Relaxed structures from a DFT study of these cases:
- a 2-atom Ir cluster on α-cristobalite SiO2(101) with 4.9 Cl per nm²
- a single Ir adatom on α-cristobalite SiO2(101) with 4.9 Cl per nm²
- a 3-atom Ir cluster on α-cristobalite SiO2(101) with 4.9 Cl per nm²
- a 4-atom Ir cluster on α-cristobalite SiO2(101) with 4.9 Cl per nm²
- a 5-atom Ir cluster on α-cristobalite SiO2(101) with 4.9 Cl per nm²
- a 6-atom Ir cluster on α-cristobalite SiO2(101) with 4.9 Cl per nm²

They can include metastable forms and reference structures, such as a clean host or a free molecule. Learned potentials proposed many of the starting structures, and made any amorphous part.

A slab (Cl8H8Ir5O56Si32, net moment 3 μB), relaxed in r2SCAN+rVV10 with the first 40 atoms held:
109
Lattice="12.8567 0 0 -2.0524 12.6918 0 0 0 27.2" pbc="T T F"
H 7.08 2.814 2
H 3.353 5.987 2
H -0.375 9.16 2
H 8.755 12.333 2
H 1.73 0.184 2.474
H 10.859 3.357 2.474
H 7.132 6.53 2.474
H 3.405 9.703 2.474
O 5.86 1.102 3.332
O 2.133 4.275 3.332
O 11.262 7.448 3.332
O 7.535 10.621 3.332
Si 6.589 2.542 3.355
Si 2.862 5.715 3.355
Si -0.866 8.888 3.355
Si 8.264 12.061 3.355
Si 2.254 0.294 3.843
O 9.267 0.518 3.774
Si 11.383 3.467 3.843
O 5.539 3.691 3.774
Si 7.656 6.64 3.843
O 1.812 6.864 3.774
Si 3.929 9.813 3.843
O 10.941 10.037 3.774
O 0 2.816 3.898
O 9.129 5.989 3.898
O 5.402 9.162 3.898
O 1.675 12.335 3.898
Si 5.232 0.017 4.345
O 2.383 1.84 4.29
Si 1.505 3.19 4.345
O 11.512 5.013 4.29
Si 10.634 6.363 4.345
O 7.785 8.186 4.29
Si 6.907 9.536 4.345
O 4.058 11.359 4.29
O 7.806 2.578 4.414
O 4.078 5.75 4.414
O 0.351 8.923 4.414
O 9.48 12.096 4.414
Si 9.106 1.72 4.842
Si 5.379 4.89 4.839
Si 1.649 8.072 4.822
Si 10.78 11.236 4.85
O 10.404 2.68 4.863
O 6.674 5.858 4.866
O 2.956 9.021 4.865
O -0.775 12.194 4.861
O 5.209 0.688 5.837
O 1.463 3.881 5.782
O 10.759 6.974 5.854
O 6.898 10.055 5.874
O 8.938 1.103 6.32
O 5.239 4.264 6.32
O 1.453 7.47 6.299
O 10.625 10.616 6.331
Si 1.153 3.612 7.333
Si 4.852 0.476 7.409
O 9.545 5.333 7.413
Si 10.334 6.737 7.401
Si 6.553 9.95 7.442
O 0.51 2.159 7.53
O 2.113 11.715 7.495
O 11.198 0.632 7.625
O 3.671 7 7.635
Si 9.724 1.279 7.729
O 7.461 3.802 7.727
Si 5.981 4.427 7.746
Si 2.198 7.689 7.702
O -0.012 10.154 7.713
O 0.132 4.746 7.842
O 9.316 7.92 7.824
O 5.803 8.565 7.835
Si -1.492 10.817 7.762
O 5.547 11.146 7.803
O 3.819 1.55 8.041
O 2.581 3.814 8.041
O 9.879 2.847 8.09
O 6.091 6.007 8.116
O 2.414 9.234 8.098
O -1.326 12.372 8.116
O 6.205 0.58 8.289
Si 8.942 4.134 8.287
Si 5.096 7.235 8.331
O 7.904 10.069 8.305
Si 1.445 10.512 8.312
Si 12.63 0.98 8.374
O 11.544 6.726 8.488
O 8.801 0.567 8.848
O 1.275 7 8.816
Si 9.135 9.165 8.837
Si 5.392 12.391 8.82
Si 3.648 2.94 8.876
O 5.094 3.69 8.862
Si 0.044 5.932 8.935
O 10.475 10.056 8.877
Cl 8.878 4.647 10.245
Cl 1.3 10.96 10.279
Cl 4.645 7.29 10.398
Ir 12.086 1.273 10.581
Cl 8.709 8.5 10.695
Cl 5.033 11.704 10.685
Ir 2.802 5.427 10.875
Ir 0.691 2.898 11.123
Ir 3.044 3.072 11.1
Ir 0.459 5.243 11.127
Cl 8.784 12.467 11.582
Cl 4.396 1.513 11.932
Cl 11.692 6.374 12.143

A slab (Cl8H8Ir5O56Si32, net moment 3 μB), relaxed in r2SCAN+rVV10 with the first 40 atoms held:
109
Lattice="12.8567 0 0 -2.0524 12.6918 0 0 0 27.2" pbc="T T F"
H 7.08 2.814 2
H 3.353 5.987 2
H -0.375 9.16 2
H 8.755 12.333 2
H 1.73 0.184 2.474
H 10.859 3.357 2.474
H 7.132 6.53 2.474
H 3.405 9.703 2.474
O 5.86 1.102 3.332
O 2.133 4.275 3.332
O 11.262 7.448 3.332
O 7.535 10.621 3.332
Si 6.589 2.542 3.355
Si 2.862 5.715 3.355
Si -0.866 8.888 3.355
Si 8.264 12.061 3.355
Si 2.254 0.294 3.843
O 9.267 0.518 3.774
Si 11.383 3.467 3.843
O 5.539 3.691 3.774
Si 7.656 6.64 3.843
O 1.812 6.864 3.774
Si 3.929 9.813 3.843
O 10.941 10.037 3.774
O 0 2.816 3.898
O 9.129 5.989 3.898
O 5.402 9.162 3.898
O 1.675 12.335 3.898
Si 5.232 0.017 4.345
O 2.383 1.84 4.29
Si 1.505 3.19 4.345
O 11.512 5.013 4.29
Si 10.634 6.363 4.345
O 7.785 8.186 4.29
Si 6.907 9.536 4.345
O 4.058 11.359 4.29
O 7.806 2.578 4.414
O 4.078 5.75 4.414
O 0.351 8.923 4.414
O 9.48 12.096 4.414
Si 9.106 1.718 4.836
Si 5.378 4.892 4.845
Si 1.648 8.064 4.84
Si 10.779 11.238 4.838
O 10.408 2.674 4.866
O 6.679 5.849 4.866
O 2.951 9.021 4.867
O -0.776 12.199 4.865
O 5.3 0.634 5.847
O 1.54 3.797 5.845
O 10.589 7.01 5.844
O 6.937 10.182 5.817
O 8.934 1.076 6.306
O 5.201 4.278 6.327
O 1.443 7.436 6.309
O 10.591 10.626 6.307
Si 4.819 0.288 7.348
O 5.847 8.364 7.346
Si 6.559 9.814 7.339
O 2.079 11.525 7.307
O 0.407 2.01 7.381
Si 1.099 3.475 7.361
O 9.559 5.217 7.385
Si 10.195 6.707 7.398
O 7.388 3.756 7.744
O 3.66 6.913 7.651
Si 2.173 7.537 7.745
O -0.064 10.077 7.692
O 11.089 0.55 7.789
Si 9.618 1.224 7.759
O 3.759 1.395 7.844
Si 5.901 4.385 7.782
Si -1.567 10.673 7.759
O 5.47 10.913 7.843
O 0.031 4.565 7.866
O 9.132 7.698 8.085
O 9.79 2.766 8.164
O 2.307 9.081 8.202
O -1.434 12.226 8.238
Si 12.588 0.86 8.272
O 2.376 3.533 8.346
Si 8.875 4.088 8.297
O 6.004 5.922 8.262
O 11.554 6.761 8.28
Si 5.115 7.264 8.266
O 7.853 9.91 8.259
Si 1.405 10.408 8.253
O 6.051 0.3 8.404
O 8.643 0.476 8.8
Si 3.643 2.665 8.84
O 4.987 3.544 8.811
Si -0.087 5.867 8.822
O 1.288 6.71 8.804
O 10.43 9.805 8.759
Si 5.331 12.185 8.8
Si 9.012 9.044 9.056
Cl 4.877 7.965 10.146
Cl 12.563 1.575 10.228
Cl 8.801 4.619 10.234
Cl 1.337 11.084 10.166
Cl 3.351 2.058 10.743
Cl -0.417 5.299 10.733
Cl 5.152 11.509 10.768
Ir 7.512 11.194 11.225
Ir 8.577 9.054 11.275
Ir 9.778 12.171 11.464
Ir 10.615 10.109 11.883
Cl 7.668 7.133 11.972
Ir 10.023 0.411 12.627

A slab (Cl8H8Ir5O56Si32, net moment 3 μB), relaxed in PBEsol with the first 40 atoms held:
109
Lattice="12.8567 0 0 -2.0524 12.6918 0 0 0 27.2" pbc="T T F"
H 7.08 2.814 2
H 3.353 5.987 2
H -0.375 9.16 2
H 8.755 12.333 2
H 1.73 0.184 2.474
H 10.859 3.357 2.474
H 7.132 6.53 2.474
H 3.405 9.703 2.474
O 5.86 1.102 3.332
O 2.133 4.275 3.332
O 11.262 7.448 3.332
O 7.535 10.621 3.332
Si 6.589 2.542 3.355
Si 2.862 5.715 3.355
Si -0.866 8.888 3.355
Si 8.264 12.061 3.355
Si 2.254 0.294 3.843
O 9.267 0.518 3.774
Si 11.383 3.467 3.843
O 5.539 3.691 3.774
Si 7.656 6.64 3.843
O 1.812 6.864 3.774
Si 3.929 9.813 3.843
O 10.941 10.037 3.774
O 0 2.816 3.898
O 9.129 5.989 3.898
O 5.402 9.162 3.898
O 1.675 12.335 3.898
Si 5.232 0.017 4.345
O 2.383 1.84 4.29
Si 1.505 3.19 4.345
O 11.512 5.013 4.29
Si 10.634 6.363 4.345
O 7.785 8.186 4.29
Si 6.907 9.536 4.345
O 4.058 11.359 4.29
O 7.806 2.578 4.414
O 4.078 5.75 4.414
O 0.351 8.923 4.414
O 9.48 12.096 4.414
Si 9.107 1.716 4.848
Si 1.646 8.063 4.846
Si 10.784 11.242 4.842
O 10.412 2.675 4.879
Si 5.381 4.891 4.86
O 6.686 5.851 4.881
O 2.955 9.018 4.884
O -0.766 12.199 4.877
O 1.571 3.842 5.834
O 5.255 0.605 5.859
O 10.633 6.934 5.877
O 6.959 10.136 5.86
O 8.911 1.08 6.322
O 1.376 7.456 6.325
O 10.62 10.639 6.328
O 5.219 4.293 6.359
Si 4.792 0.45 7.4
O 0.23 2.271 7.416
Si 1.063 3.647 7.357
Si 10.206 6.869 7.449
Si 6.462 9.957 7.4
O 5.641 8.563 7.474
O 3.592 6.948 7.628
O 1.961 11.735 7.602
O 9.381 5.497 7.716
Si 2.136 7.634 7.744
O 5.456 11.191 7.747
O 11.076 0.632 7.805
Si 9.61 1.329 7.766
O 3.762 1.645 7.757
Si 5.862 4.509 7.84
O 0.059 4.845 7.77
O 9.344 8.172 7.83
Si -1.591 10.945 7.778
O 7.341 3.857 7.915
O -0.163 10.175 7.901
O 9.798 2.919 8.015
O -1.31 12.522 8.039
O 2.302 9.208 8.101
O 5.977 6.077 8.221
Si 12.558 1.044 8.312
Si 5.002 7.36 8.327
O 6.056 0.559 8.402
O 2.295 3.687 8.41
Si 8.846 4.163 8.44
O 11.512 6.893 8.423
Si 1.349 10.473 8.377
O 7.632 9.99 8.502
O 10.142 10.494 8.845
Si 5.304 12.377 8.842
O 8.655 0.654 8.886
Si 3.59 2.822 8.859
O 4.898 3.768 8.911
Si -0.07 6.035 8.862
O 1.278 6.916 8.912
Si 8.962 9.202 9.072
Cl 4.595 7.883 10.244
Cl 12.52 1.503 10.286
Cl 7.798 7.389 10.324
Cl 1.378 10.802 10.445
Cl 8.907 4.234 10.466
Cl 3.311 2.06 10.71
Cl -0.181 5.096 10.73
Cl 5.022 11.65 10.707
Ir 10.301 9.758 10.876
Ir -0.189 9.275 11.311
Ir 9.679 7.534 11.593
Ir -0.881 7.005 11.912
Ir 11.001 8.936 13.113

A slab (Cl8H8Ir5O56Si32, net moment 3 μB), relaxed in rev-vdW-DF2 with the first 40 atoms held:
109
Lattice="12.8567 0 0 -2.0524 12.6918 0 0 0 27.2" pbc="T T F"
H 7.08 2.814 2
H 3.353 5.987 2
H -0.375 9.16 2
H 8.755 12.333 2
H 1.73 0.184 2.474
H 10.859 3.357 2.474
H 7.132 6.53 2.474
H 3.405 9.703 2.474
O 5.86 1.102 3.332
O 2.133 4.275 3.332
O 11.262 7.448 3.332
O 7.535 10.621 3.332
Si 6.589 2.542 3.355
Si 2.862 5.715 3.355
Si -0.866 8.888 3.355
Si 8.264 12.061 3.355
Si 2.254 0.294 3.843
O 9.267 0.518 3.774
Si 11.383 3.467 3.843
O 5.539 3.691 3.774
Si 7.656 6.64 3.843
O 1.812 6.864 3.774
Si 3.929 9.813 3.843
O 10.941 10.037 3.774
O 0 2.816 3.898
O 9.129 5.989 3.898
O 5.402 9.162 3.898
O 1.675 12.335 3.898
Si 5.232 0.017 4.345
O 2.383 1.84 4.29
Si 1.505 3.19 4.345
O 11.512 5.013 4.29
Si 10.634 6.363 4.345
O 7.785 8.186 4.29
Si 6.907 9.536 4.345
O 4.058 11.359 4.29
O 7.806 2.578 4.414
O 4.078 5.75 4.414
O 0.351 8.923 4.414
O 9.48 12.096 4.414
Si 10.783 11.239 4.847
Si 9.104 1.713 4.854
O 10.414 2.674 4.887
Si 5.379 4.887 4.867
O 6.687 5.851 4.891
Si 1.643 8.06 4.851
O 2.956 9.017 4.893
O -0.765 12.198 4.886
O 1.576 3.852 5.834
O 5.265 0.629 5.853
O 10.633 6.943 5.881
O 6.962 10.146 5.861
O 8.899 1.058 6.321
O 1.364 7.442 6.327
O 10.615 10.617 6.327
O 5.208 4.272 6.361
Si 4.784 0.455 7.389
O 0.235 2.256 7.401
Si 1.054 3.646 7.352
Si 6.448 9.957 7.398
Si 10.194 6.87 7.454
O 5.64 8.549 7.459
O 1.963 11.722 7.548
O 3.592 6.916 7.612
O 9.382 5.482 7.71
Si 2.138 7.613 7.742
O 5.425 11.182 7.744
O 11.084 0.595 7.779
Si 9.617 1.3 7.76
O 3.737 1.639 7.755
Si 5.867 4.485 7.84
O 0.031 4.837 7.757
O 9.313 8.163 7.842
Si -1.583 10.921 7.775
O 7.348 3.823 7.9
O -0.153 10.14 7.89
O 9.819 2.896 7.996
O -1.288 12.503 8.025
O 2.32 9.193 8.092
O 5.992 6.059 8.21
Si 12.566 1.019 8.293
Si 5.005 7.338 8.312
Si 1.364 10.464 8.347
O 6.039 0.56 8.412
O 2.28 3.693 8.419
Si 8.857 4.135 8.427
O 11.497 6.9 8.442
O 7.611 9.999 8.515
O 10.151 10.485 8.847
Si 5.289 12.371 8.847
O 8.656 0.635 8.886
Si 3.576 2.818 8.865
O 4.895 3.754 8.917
Si -0.084 6.025 8.858
O 1.27 6.904 8.913
Si 8.948 9.212 9.083
Cl 4.572 7.864 10.234
Cl 12.502 1.473 10.276
Cl 7.784 7.352 10.365
Cl 1.4 10.846 10.411
Cl 8.91 4.18 10.463
Cl 3.293 2.037 10.717
Cl -0.196 5.078 10.729
Cl 5.015 11.632 10.717
Ir 10.285 9.754 10.911
Ir -0.179 9.289 11.373
Ir 9.669 7.526 11.675
Ir -0.872 7.005 12.001
Ir 11 8.963 13.187

A slab (Cl8H8Ir6O56Si32, net moment 2 μB), relaxed in r2SCAN+rVV10 with the first 40 atoms held:
110
Lattice="12.8567 0 0 -2.0524 12.6918 0 0 0 27.2" pbc="T T F"
H 7.08 2.814 2
H 3.353 5.987 2
H -0.375 9.16 2
H 8.755 12.333 2
H 1.73 0.184 2.474
H 10.859 3.357 2.474
H 7.132 6.53 2.474
H 3.405 9.703 2.474
O 5.86 1.102 3.332
O 2.133 4.275 3.332
O 11.262 7.448 3.332
O 7.535 10.621 3.332
Si 6.589 2.542 3.355
Si 2.862 5.715 3.355
Si -0.866 8.888 3.355
Si 8.264 12.061 3.355
Si 2.254 0.294 3.843
O 9.267 0.518 3.774
Si 11.383 3.467 3.843
O 5.539 3.691 3.774
Si 7.656 6.64 3.843
O 1.812 6.864 3.774
Si 3.929 9.813 3.843
O 10.941 10.037 3.774
O 0 2.816 3.898
O 9.129 5.989 3.898
O 5.402 9.162 3.898
O 1.675 12.335 3.898
Si 5.232 0.017 4.345
O 2.383 1.84 4.29
Si 1.505 3.19 4.345
O 11.512 5.013 4.29
Si 10.634 6.363 4.345
O 7.785 8.186 4.29
Si 6.907 9.536 4.345
O 4.058 11.359 4.29
O 7.806 2.578 4.414
O 4.078 5.75 4.414
O 0.351 8.923 4.414
O 9.48 12.096 4.414
Si 9.103 1.719 4.843
Si 5.376 4.892 4.844
Si 1.649 8.065 4.843
Si 10.778 11.238 4.842
O 10.407 2.674 4.866
O 6.679 5.848 4.865
O 2.953 9.021 4.865
O -0.775 12.192 4.865
O 5.263 0.645 5.836
O 1.546 3.829 5.828
O 10.661 6.992 5.834
O 6.941 10.165 5.835
O 8.905 1.116 6.324
O 5.186 4.289 6.327
O 1.453 7.465 6.326
O 10.582 10.63 6.323
Si 1.045 3.579 7.341
Si 4.774 0.402 7.353
O 0.316 2.14 7.376
O 9.44 5.316 7.417
Si 10.177 6.75 7.353
O 5.716 8.484 7.404
Si 6.45 9.919 7.352
O 1.991 11.656 7.411
O 11.056 0.623 7.78
Si 9.583 1.282 7.783
O 3.736 1.559 7.781
O 7.323 3.797 7.811
Si 5.848 4.454 7.793
O 0.006 4.737 7.762
O 3.594 6.969 7.796
Si 2.117 7.626 7.791
O 9.139 7.91 7.779
O -0.132 10.14 7.793
Si -1.605 10.805 7.783
O 5.411 11.077 7.779
O 9.729 2.84 8.179
O 5.996 6.013 8.19
O 2.267 9.183 8.194
O -1.45 12.364 8.167
Si 12.54 0.989 8.309
Si 8.81 4.152 8.333
Si 5.077 7.327 8.322
Si 1.349 10.499 8.326
O 6.032 0.474 8.364
O 2.297 3.646 8.358
O 11.436 6.826 8.357
O 7.701 9.991 8.37
O 8.634 0.524 8.843
Si 3.572 2.778 8.833
O 4.894 3.7 8.848
Si -0.153 5.944 8.831
O 1.171 6.865 8.847
Si 8.984 9.128 8.832
O 10.301 10.055 8.845
Si 5.258 12.299 8.828
Cl 12.473 1.589 10.233
Cl 8.753 4.723 10.273
Cl 5.003 7.921 10.256
Cl 1.261 11.093 10.26
Cl 3.273 2.096 10.707
Cl -0.445 5.242 10.691
Cl 8.715 8.436 10.709
Cl 4.979 11.614 10.706
Ir 11.427 2.504 13.564
Ir 0.712 3.257 13.699
Ir 12.172 0.302 13.782
Ir 1.487 1.067 13.922
Ir 10.629 4.614 14.162
Ir -0.056 5.37 14.331

A slab (Cl8H8Ir6O56Si32, net moment 6 μB), relaxed in r2SCAN+rVV10 with the first 40 atoms held:
110
Lattice="12.8567 0 0 -2.0524 12.6918 0 0 0 27.2" pbc="T T F"
H 7.08 2.814 2
H 3.353 5.987 2
H -0.375 9.16 2
H 8.755 12.333 2
H 1.73 0.184 2.474
H 10.859 3.357 2.474
H 7.132 6.53 2.474
H 3.405 9.703 2.474
O 5.86 1.102 3.332
O 2.133 4.275 3.332
O 11.262 7.448 3.332
O 7.535 10.621 3.332
Si 6.589 2.542 3.355
Si 2.862 5.715 3.355
Si -0.866 8.888 3.355
Si 8.264 12.061 3.355
Si 2.254 0.294 3.843
O 9.267 0.518 3.774
Si 11.383 3.467 3.843
O 5.539 3.691 3.774
Si 7.656 6.64 3.843
O 1.812 6.864 3.774
Si 3.929 9.813 3.843
O 10.941 10.037 3.774
O 0 2.816 3.898
O 9.129 5.989 3.898
O 5.402 9.162 3.898
O 1.675 12.335 3.898
Si 5.232 0.017 4.345
O 2.383 1.84 4.29
Si 1.505 3.19 4.345
O 11.512 5.013 4.29
Si 10.634 6.363 4.345
O 7.785 8.186 4.29
Si 6.907 9.536 4.345
O 4.058 11.359 4.29
O 7.806 2.578 4.414
O 4.078 5.75 4.414
O 0.351 8.923 4.414
O 9.48 12.096 4.414
Si 9.106 1.72 4.841
Si 5.376 4.892 4.843
Si 1.648 8.064 4.842
Si 10.778 11.237 4.849
O 10.407 2.677 4.865
O 6.68 5.847 4.865
O 2.953 9.02 4.865
O -0.774 12.192 4.865
O 5.266 0.63 5.845
O 1.533 3.836 5.829
O 10.664 6.985 5.835
O 6.931 10.163 5.835
O 8.926 1.109 6.321
O 5.173 4.288 6.322
O 1.442 7.453 6.317
O 10.579 10.654 6.34
Si 4.718 0.363 7.341
O 0.288 2.104 7.301
Si 1.016 3.554 7.331
Si 10.148 6.734 7.341
Si 6.417 9.894 7.338
O 9.393 5.31 7.394
O 5.689 8.457 7.378
O 1.921 11.626 7.35
O 9.105 7.902 7.739
Si 9.55 1.293 7.801
O 3.693 1.533 7.761
O 7.292 3.779 7.816
Si 5.82 4.442 7.796
O -0.031 4.693 7.792
O 3.568 6.95 7.803
Si 2.095 7.611 7.787
O -0.171 10.122 7.844
Si -1.637 10.792 7.822
O 5.371 11.05 7.762
O 11.019 0.625 7.869
O 9.709 2.85 8.182
O 5.969 5.998 8.205
O 2.244 9.17 8.183
O -1.492 12.351 8.235
Si 12.526 0.991 8.29
Si 8.776 4.155 8.332
Si 5.051 7.316 8.324
Si 1.326 10.485 8.326
O 5.931 0.386 8.412
O 2.25 3.592 8.371
O 11.391 6.79 8.367
O 7.657 9.976 8.366
O 8.528 0.562 8.804
Si 3.543 2.741 8.831
O 4.854 3.677 8.829
Si -0.184 5.925 8.837
O 1.136 6.848 8.827
Si 8.941 9.11 8.801
O 10.261 10.011 8.849
Si 5.214 12.272 8.8
Cl -0.222 1.859 10.152
Cl 4.986 7.949 10.242
Cl 1.327 11.115 10.242
Cl 8.724 4.729 10.265
Cl 8.577 8.257 10.631
Cl 3.302 2.045 10.702
Cl -0.461 5.284 10.723
Cl 5.013 11.539 10.72
Ir 7.243 11.896 11.662
Ir 11.302 0.631 11.782
Ir 8.622 10.014 12.301
Ir 10.614 11.469 12.349
Ir 9.951 0.279 13.742
Ir 9.201 11.134 14.331

A slab (Cl8H8Ir6O56Si32, net moment 6 μB), relaxed in r2SCAN+rVV10 with the first 40 atoms held:
110
Lattice="12.8567 0 0 -2.0524 12.6918 0 0 0 27.2" pbc="T T F"
H 7.08 2.814 2
H 3.353 5.987 2
H -0.375 9.16 2
H 8.755 12.333 2
H 1.73 0.184 2.474
H 10.859 3.357 2.474
H 7.132 6.53 2.474
H 3.405 9.703 2.474
O 5.86 1.102 3.332
O 2.133 4.275 3.332
O 11.262 7.448 3.332
O 7.535 10.621 3.332
Si 6.589 2.542 3.355
Si 2.862 5.715 3.355
Si -0.866 8.888 3.355
Si 8.264 12.061 3.355
Si 2.254 0.294 3.843
O 9.267 0.518 3.774
Si 11.383 3.467 3.843
O 5.539 3.691 3.774
Si 7.656 6.64 3.843
O 1.812 6.864 3.774
Si 3.929 9.813 3.843
O 10.941 10.037 3.774
O 0 2.816 3.898
O 9.129 5.989 3.898
O 5.402 9.162 3.898
O 1.675 12.335 3.898
Si 5.232 0.017 4.345
O 2.383 1.84 4.29
Si 1.505 3.19 4.345
O 11.512 5.013 4.29
Si 10.634 6.363 4.345
O 7.785 8.186 4.29
Si 6.907 9.536 4.345
O 4.058 11.359 4.29
O 7.806 2.578 4.414
O 4.078 5.75 4.414
O 0.351 8.923 4.414
O 9.48 12.096 4.414
Si 9.105 1.72 4.842
Si 5.376 4.891 4.844
Si 1.649 8.064 4.843
Si 10.778 11.238 4.845
O 10.407 2.676 4.866
O 6.679 5.848 4.866
O 2.953 9.02 4.867
O -0.774 12.192 4.866
O 5.275 0.633 5.844
O 1.538 3.822 5.833
O 10.647 6.996 5.837
O 6.935 10.174 5.826
O 8.913 1.117 6.324
O 5.18 4.283 6.324
O 1.448 7.455 6.321
O 10.584 10.632 6.328
Si 1.043 3.548 7.346
Si 6.43 9.89 7.326
Si 4.759 0.369 7.352
O 0.326 2.103 7.366
O 9.441 5.278 7.379
Si 10.166 6.719 7.354
O 5.72 8.445 7.37
O 1.977 11.624 7.372
O 11.056 0.613 7.796
Si 9.587 1.272 7.787
O 3.728 1.527 7.786
O 7.317 3.775 7.8
Si 5.842 4.433 7.792
O -0.003 4.697 7.784
O 3.588 6.947 7.789
Si 2.113 7.606 7.787
O 9.106 7.851 7.825
O -0.136 10.12 7.809
Si -1.605 10.788 7.794
O 5.371 11.03 7.756
O 9.716 2.822 8.212
O 5.99 5.99 8.199
O 2.269 9.162 8.19
O -1.463 12.338 8.207
Si 12.542 0.977 8.33
Si 8.8 4.141 8.326
Si 5.072 7.306 8.313
O 7.689 9.987 8.33
Si 1.353 10.48 8.322
O 5.995 0.406 8.404
O 2.296 3.618 8.362
O 11.421 6.787 8.364
O 8.615 0.491 8.811
Si 3.569 2.748 8.84
O 4.894 3.667 8.84
Si -0.157 5.918 8.837
O 1.162 6.845 8.837
Si 8.958 9.124 8.807
O 10.302 9.996 8.831
Si 5.256 12.258 8.795
Cl 12.487 1.626 10.231
Cl 8.731 4.783 10.241
Cl 5.005 7.939 10.231
Cl 1.322 11.099 10.244
Cl 3.293 2.066 10.712
Cl -0.437 5.247 10.712
Cl 8.573 8.52 10.736
Cl 5.104 11.513 10.714
Ir 8.977 10.637 11.905
Ir 7.144 12.255 11.889
Ir 10.487 0.959 13.337
Ir 10.181 12.104 13.36
Ir 6.963 11.972 14.324
Ir 8.681 10.455 14.351

A slab (Cl8H8Ir6O56Si32), relaxed in r2SCAN+rVV10 with the first 40 atoms held:
110
Lattice="12.8567 0 0 -2.0524 12.6918 0 0 0 27.2" pbc="T T F"
H 7.08 2.814 2
H 3.353 5.987 2
H -0.375 9.16 2
H 8.755 12.333 2
H 1.73 0.184 2.474
H 10.859 3.357 2.474
H 7.132 6.53 2.474
H 3.405 9.703 2.474
O 5.86 1.102 3.332
O 2.133 4.275 3.332
O 11.262 7.448 3.332
O 7.535 10.621 3.332
Si 6.589 2.542 3.355
Si 2.862 5.715 3.355
Si -0.866 8.888 3.355
Si 8.264 12.061 3.355
Si 2.254 0.294 3.843
O 9.267 0.518 3.774
Si 11.383 3.467 3.843
O 5.539 3.691 3.774
Si 7.656 6.64 3.843
O 1.812 6.864 3.774
Si 3.929 9.813 3.843
O 10.941 10.037 3.774
O 0 2.816 3.898
O 9.129 5.989 3.898
O 5.402 9.162 3.898
O 1.675 12.335 3.898
Si 5.232 0.017 4.345
O 2.383 1.84 4.29
Si 1.505 3.19 4.345
O 11.512 5.013 4.29
Si 10.634 6.363 4.345
O 7.785 8.186 4.29
Si 6.907 9.536 4.345
O 4.058 11.359 4.29
O 7.806 2.578 4.414
O 4.078 5.75 4.414
O 0.351 8.923 4.414
O 9.48 12.096 4.414
Si 9.106 1.72 4.844
Si 5.376 4.892 4.841
Si 1.649 8.065 4.841
Si 10.777 11.236 4.844
O 10.405 2.68 4.865
O 6.68 5.847 4.866
O 2.953 9.021 4.865
O -0.775 12.19 4.863
O 5.258 0.649 5.835
O 1.537 3.827 5.832
O 10.638 6.975 5.845
O 6.954 10.163 5.833
O 8.926 1.13 6.333
O 5.181 4.286 6.321
O 1.455 7.46 6.321
O 10.575 10.61 6.315
Si 4.718 0.392 7.333
Si 1.017 3.572 7.341
Si 6.447 9.91 7.34
O 0.258 2.15 7.352
Si 10.165 6.772 7.373
O 5.719 8.473 7.39
O 1.924 11.653 7.351
O 9.412 5.345 7.493
O 5.389 11.069 7.729
O 11.035 0.617 7.849
Si 9.574 1.287 7.81
O 3.698 1.559 7.766
O 7.3 3.786 7.824
Si 5.823 4.449 7.793
O -0.005 4.75 7.766
O 3.597 6.974 7.795
Si 2.124 7.637 7.781
O 9.139 7.941 7.8
O -0.159 10.11 7.809
Si -1.618 10.807 7.777
O -1.44 12.372 8.105
O 9.713 2.849 8.212
O 5.992 6.005 8.193
O 2.271 9.199 8.166
Si 12.544 0.986 8.322
Si 8.781 4.143 8.344
Si 5.08 7.326 8.323
Si 1.327 10.497 8.304
O 5.954 0.423 8.377
O 2.257 3.624 8.375
O 11.434 6.843 8.365
O 7.672 9.997 8.382
O 8.552 0.553 8.817
Si 3.542 2.765 8.838
O 4.86 3.697 8.834
Si -0.146 5.967 8.822
O 1.177 6.885 8.839
Si 5.221 12.287 8.768
Si 8.97 9.161 8.855
O 10.277 10.095 8.854
Cl 12.593 1.564 10.235
Cl 1.295 11.118 10.226
Cl 8.61 4.734 10.336
Cl 5.024 7.925 10.252
Cl 3.307 2.074 10.709
Cl -0.419 5.294 10.704
Cl 8.701 8.461 10.73
Cl 4.928 11.503 10.656
Ir 7.084 11.781 11.748
Ir 9.993 3.44 11.868
Ir 9.21 1.323 12.409
Ir 9.051 11.376 12.944
Ir 11.873 3.042 13.211
Ir 11.093 0.905 13.655
